Relaxed structures from a DFT study of these cases:
- the reaction C4H12NSi* + H2O → C4H13NOSi + H* at a full inhibitor layer of bis(dimethylamino)dimethylsilane (bound by SiMe2(NMe2)2 + H* → SiC4H12N* + C2H7N; 1.8 per nm²) on amorphous Al2O3 with 7.2 OH per nm²
- the reaction C4H12NOSi* + H2O → C4H13NOSi + OH* at a full inhibitor layer of bis(dimethylamino)dimethylsilane (bound by SiMe2(NMe2)2 + H* → SiC4H12N* + C2H7N; 1.8 per nm²) on amorphous Al2O3 with 7.2 OH per nm²
- H2O adsorbed on a full inhibitor layer of bis(dimethylamino)dimethylsilane (bound by SiMe2(NMe2)2 + H* → SiC4H12N* + C2H7N; 1.8 per nm²) on amorphous Al2O3 with 7.2 OH per nm²

They can include metastable forms and reference structures, such as a clean host or a free molecule. Learned potentials proposed many of the starting structures, and made any amorphous part.

A slab (Al36C8H36N2O61Si2), relaxed in r2SCAN+rVV10 with the first 52 atoms held:
145
Lattice="10.3634 0 0 -0.0736 10.699 0 0 0 30" pbc="T T F"
H 0.559 4.656 6
H 9.607 0.713 6.199
H 5.632 10.403 6.731
O 0.467 5.129 6.829
O 9.748 10.666 6.761
H 9.216 6.821 7.071
O 5.081 10.394 7.52
H 5.85 3.325 7.611
H 1.074 0.032 7.696
O 8.667 6.339 7.703
O 9.895 2.857 7.856
O 7.309 9.059 7.923
O 7.394 1.112 8.008
O 5.21 2.731 8.013
O 2.407 3.369 8.13
Al 9.449 4.684 8.081
Al 1.776 5.05 8.104
O 2.843 6.349 8.106
Al 8.641 10.293 8.097
O 1.708 0.529 8.281
Al 1.059 2.227 8.485
Al 5.694 1.061 8.626
O 7.882 4.029 8.639
O 9.609 8.793 8.656
Al 8.473 2.212 8.85
Al 5.698 9.097 8.78
Al 8.071 7.672 8.858
O 3.776 9.044 9.201
Al 3.864 3.176 9.336
O 0.419 4.942 9.326
O 9.387 0.712 9.424
Al 3.141 7.388 9.432
O 4.031 1.361 9.509
O 6.329 7.542 9.528
Al 2.936 10.63 9.5
O 5.972 10.427 9.972
Al 6.879 4.149 10.114
O 0.801 2.328 10.245
O 5.134 4.168 10.174
Al 10.305 8.272 10.16
O 1.593 7.613 10.329
O 9.011 7.104 10.36
O 7.605 2.534 10.503
O 2.728 4.054 10.619
Al 0.226 0.58 10.739
O 4.096 6.629 10.674
Al 0.954 4.024 10.781
O 1.936 10.629 10.955
O 7.274 5.504 11.122
Al 5.875 6.843 11.183
O 9.971 9.604 11.252
Al 4.009 4.947 11.604
Al 5.884 10.117 11.639
Al 8.893 5.934 11.703
O 10.052 4.544 11.951
Al 8.013 1.815 12.087
Al 1.987 7.261 12.08
O 9.741 1.326 12.212
O 6.372 8.451 12.201
O 4.387 10.536 12.494
O 6.881 0.553 12.578
O 2.48 5.647 12.575
O 5.235 5.975 12.619
O 0.262 7.41 12.65
Al 2.554 10.397 12.687
O 4.515 3.567 12.765
Al 10.1 9.116 12.896
O 2.723 8.534 13.057
O 7.632 3.12 13.179
O 2.315 1.424 13.334
O 8.608 5.915 13.516
O 0.875 10.228 13.535
Al 0.396 1.207 13.713
Al 3.497 2.591 13.833
Al 6.012 3.34 13.778
Al 9.667 4.348 13.808
Al 7.068 8.515 13.884
Al 5.363 0.238 14.031
O 8.818 8.602 13.95
O 0.315 2.916 14.326
Al 2.269 5.357 14.322
Al 5.133 6.155 14.321
Al 9.949 7.025 14.444
O 5.077 1.912 14.494
O 0.546 5.503 14.531
H 1.247 3.25 14.649
O 2.643 3.744 14.813
O 6.491 7.154 14.819
O 6.641 10.011 14.797
O 9.399 0.934 14.937
O 6.045 4.724 14.902
O 3.495 6.582 14.877
Al 2.835 8.339 14.927
O 3.916 9.953 14.89
Al 7.641 5.619 15.111
O 0.969 8.043 15.149
O 8.649 4.117 15.342
Al 8.05 10.674 15.689
Al 9.152 2.503 15.895
O 8.864 6.733 15.942
H 3.904 10.062 15.856
H 0.79 8.365 16.041
H 8.574 7.581 16.34
O 7.642 1.534 16.519
O 2.94 8.605 16.685
O 8.491 9.394 16.782
H 4.547 1.006 16.941
H 4.726 4.613 17.104
O 10.163 2.547 17.29
H 0.416 3.272 17.398
H 2.438 5.566 17.43
H 9.041 9.596 17.542
H 5.473 10.329 17.458
H 4.13 3.041 17.631
H 7.038 5.267 17.611
C 5.218 0.641 17.722
H 0.923 6.442 17.664
H 1.084 10.047 17.72
Si 6.689 1.762 17.896
C 4.808 3.852 17.891
N 6.173 3.386 18.018
H 5.204 7.057 17.975
C 1.933 6.302 18.064
Si 2.908 7.909 18.141
H 8.124 4.097 18.379
C 7.091 4.449 18.353
H 4.639 0.559 18.645
H 4.457 4.305 18.829
C 4.628 7.542 18.769
C 1.022 9.827 18.788
H 5.154 8.458 19.047
H 0.066 9.304 18.998
H 1.831 5.858 19.059
N 2.17 9.058 19.215
H 1.048 0.09 19.311
H 7.97 0.198 19.295
C 7.78 1.275 19.321
H 8.745 1.781 19.26
H 6.849 4.91 19.32
H 4.636 6.87 19.63
H 7.314 1.506 20.281
C 2.162 8.811 20.641
H 3.063 8.274 20.941
H 1.29 8.221 20.969
H 2.139 9.757 21.195

A slab (Al36C4H25NO61Si), relaxed in r2SCAN+rVV10 with the first 52 atoms held:
128
Lattice="10.3634 0 0 -0.0736 10.699 0 0 0 30" pbc="T T F"
H 0.559 4.656 6
H 9.607 0.713 6.199
H 5.632 10.403 6.731
O 0.467 5.129 6.829
O 9.748 10.666 6.761
H 9.216 6.821 7.071
O 5.081 10.394 7.52
H 5.85 3.325 7.611
H 1.074 0.032 7.696
O 8.667 6.339 7.703
O 9.895 2.857 7.856
O 7.309 9.059 7.923
O 7.394 1.112 8.008
O 5.21 2.731 8.013
O 2.407 3.369 8.13
Al 9.449 4.684 8.081
Al 1.776 5.05 8.104
O 2.843 6.349 8.106
Al 8.641 10.293 8.097
O 1.708 0.529 8.281
Al 1.059 2.227 8.485
Al 5.694 1.061 8.626
O 7.882 4.029 8.639
O 9.609 8.793 8.656
Al 8.473 2.212 8.85
Al 5.698 9.097 8.78
Al 8.071 7.672 8.858
O 3.776 9.044 9.201
Al 3.864 3.176 9.336
O 0.419 4.942 9.326
O 9.387 0.712 9.424
Al 3.141 7.388 9.432
O 4.031 1.361 9.509
O 6.329 7.542 9.528
Al 2.936 10.63 9.5
O 5.972 10.427 9.972
Al 6.879 4.149 10.114
O 0.801 2.328 10.245
O 5.134 4.168 10.174
Al 10.305 8.272 10.16
O 1.593 7.613 10.329
O 9.011 7.104 10.36
O 7.605 2.534 10.503
O 2.728 4.054 10.619
Al 0.226 0.58 10.739
O 4.096 6.629 10.674
Al 0.954 4.024 10.781
O 1.936 10.629 10.955
O 7.274 5.504 11.122
Al 5.875 6.843 11.183
O 9.971 9.604 11.252
Al 4.009 4.947 11.604
Al 5.877 10.114 11.638
Al 8.892 5.932 11.702
O 10.051 4.542 11.947
Al 8.013 1.813 12.087
Al 1.994 7.268 12.086
O 9.74 1.319 12.216
O 6.374 8.455 12.204
O 4.384 10.542 12.498
O 6.872 0.554 12.577
O 2.482 5.651 12.573
O 5.236 5.975 12.619
O 0.271 7.415 12.656
Al 2.551 10.393 12.68
O 4.517 3.563 12.762
Al 10.097 9.117 12.894
O 2.728 8.544 13.065
O 7.635 3.116 13.179
O 2.321 1.409 13.348
O 8.612 5.915 13.513
O 0.876 10.219 13.539
Al 0.398 1.198 13.719
Al 3.502 2.586 13.832
Al 6.015 3.343 13.778
Al 9.668 4.346 13.804
Al 7.078 8.519 13.889
Al 5.396 0.242 14.018
O 8.827 8.597 13.956
O 0.316 2.911 14.32
Al 2.273 5.361 14.321
Al 5.139 6.159 14.323
Al 9.961 7.023 14.446
O 5.084 1.91 14.494
O 0.547 5.491 14.529
H 1.252 3.249 14.636
O 2.64 3.741 14.8
O 6.5 7.156 14.817
O 6.672 10.022 14.799
O 9.41 0.931 14.948
O 6.051 4.727 14.897
O 3.503 6.579 14.876
Al 2.852 8.331 14.944
O 4.02 9.882 14.911
Al 7.646 5.621 15.109
O 0.994 8.001 15.173
O 8.652 4.117 15.339
Al 8.063 10.679 15.71
Al 9.165 2.508 15.891
O 8.872 6.729 15.943
H 4.17 9.894 15.869
H 0.965 8.018 16.14
H 8.584 7.576 16.341
O 7.651 1.548 16.525
O 2.956 8.463 16.731
O 8.473 9.407 16.821
H 4.578 0.957 16.932
H 4.669 4.698 17.109
H 2.698 9.247 17.216
O 10.177 2.555 17.285
H 0.438 3.275 17.38
H 4.125 3.064 17.458
H 6.932 5.364 17.576
H 9.053 9.608 17.557
H 5.499 10.342 17.618
C 5.23 0.673 17.761
C 4.762 3.869 17.819
Si 6.688 1.823 17.882
N 6.144 3.442 17.927
H 8.077 4.206 18.278
C 7.033 4.523 18.286
H 4.637 0.694 18.678
H 4.371 4.215 18.786
C 7.763 1.413 19.34
H 8.717 1.94 19.28
H 6.801 4.939 19.276
H 7.98 0.341 19.359
H 7.272 1.669 20.282

A slab (Al36C4H25NO61Si), relaxed in r2SCAN+rVV10 with the first 52 atoms held:
128
Lattice="10.3634 0 0 -0.0736 10.699 0 0 0 30" pbc="T T F"
H 0.559 4.656 6
H 9.607 0.713 6.198
H 5.632 10.403 6.731
O 0.467 5.129 6.828
O 9.748 10.666 6.761
H 9.216 6.821 7.071
O 5.081 10.394 7.52
H 5.85 3.325 7.611
H 1.074 0.032 7.696
O 8.667 6.339 7.703
O 9.895 2.857 7.856
O 7.309 9.059 7.923
O 7.394 1.112 8.008
O 5.21 2.731 8.013
O 2.407 3.369 8.13
Al 9.449 4.684 8.081
Al 1.776 5.05 8.104
O 2.843 6.349 8.106
Al 8.641 10.293 8.097
O 1.708 0.529 8.281
Al 1.059 2.227 8.485
Al 5.694 1.061 8.626
O 7.882 4.029 8.639
O 9.609 8.793 8.656
Al 8.473 2.212 8.85
Al 5.698 9.097 8.78
Al 8.071 7.672 8.858
O 3.776 9.044 9.201
Al 3.864 3.176 9.336
O 0.419 4.942 9.326
O 9.387 0.712 9.424
Al 3.141 7.388 9.432
O 4.031 1.361 9.509
O 6.329 7.542 9.528
Al 2.936 10.63 9.5
O 5.972 10.427 9.972
Al 6.879 4.149 10.114
O 0.801 2.328 10.245
O 5.134 4.168 10.174
Al 10.305 8.272 10.16
O 1.593 7.613 10.329
O 9.011 7.104 10.36
O 7.605 2.534 10.503
O 2.728 4.054 10.619
Al 0.226 0.58 10.739
O 4.096 6.629 10.674
Al 0.954 4.024 10.781
O 1.936 10.629 10.955
O 7.274 5.504 11.122
Al 5.875 6.843 11.183
O 9.971 9.604 11.252
Al 4.009 4.947 11.604
Al 5.886 10.119 11.641
Al 8.893 5.933 11.702
O 10.056 4.546 11.952
Al 8.013 1.813 12.086
Al 1.988 7.266 12.084
O 9.742 1.329 12.207
O 6.372 8.45 12.199
O 4.387 10.533 12.499
O 6.888 0.549 12.577
O 2.477 5.648 12.572
O 5.233 5.974 12.619
O 0.266 7.418 12.662
Al 2.551 10.397 12.691
O 4.511 3.567 12.759
Al 10.094 9.121 12.898
O 2.729 8.534 13.066
O 7.63 3.122 13.173
O 2.308 1.427 13.322
O 8.613 5.92 13.514
O 0.872 10.228 13.538
Al 0.39 1.208 13.708
Al 3.494 2.589 13.824
Al 6.01 3.339 13.767
Al 9.675 4.353 13.81
Al 7.064 8.513 13.882
Al 5.346 0.235 14.041
O 8.815 8.609 13.961
O 0.315 2.915 14.328
Al 2.271 5.352 14.316
Al 5.129 6.148 14.323
O 5.075 1.916 14.485
O 0.55 5.506 14.539
Al 9.956 7.033 14.46
H 1.249 3.246 14.649
O 2.643 3.74 14.81
O 6.49 7.149 14.812
O 6.622 10.003 14.799
O 9.373 0.939 14.911
O 6.046 4.717 14.897
O 3.492 6.57 14.881
Al 2.846 8.337 14.938
O 3.877 9.995 14.902
Al 7.639 5.617 15.096
O 0.98 8.041 15.176
O 8.649 4.12 15.337
Al 8.04 10.67 15.679
Al 9.131 2.498 15.883
O 8.854 6.727 15.945
H 3.881 10.094 15.87
H 0.814 8.391 16.06
H 8.571 7.574 16.347
O 7.629 1.527 16.514
O 3.018 8.615 16.693
O 8.513 9.404 16.776
H 4.545 1.402 16.929
O 10.132 2.507 17.286
H 3.01 7.868 17.29
H 0.425 3.196 17.386
H 4.625 3.66 17.407
H 5.509 5.179 17.479
H 8.961 9.653 17.586
H 5.198 10.616 17.577
C 5.124 0.988 17.756
Si 6.772 1.827 17.936
C 5.336 4.23 18.004
N 6.579 3.508 18.182
H 7.852 5.193 18.212
H 4.527 1.079 18.666
C 7.605 4.312 18.821
H 8.524 3.74 18.944
H 4.871 4.474 18.97
H 8.834 1.342 19.205
C 7.782 1.067 19.302
H 7.631 10.676 19.261
H 7.277 4.673 19.806
H 7.427 1.384 20.285
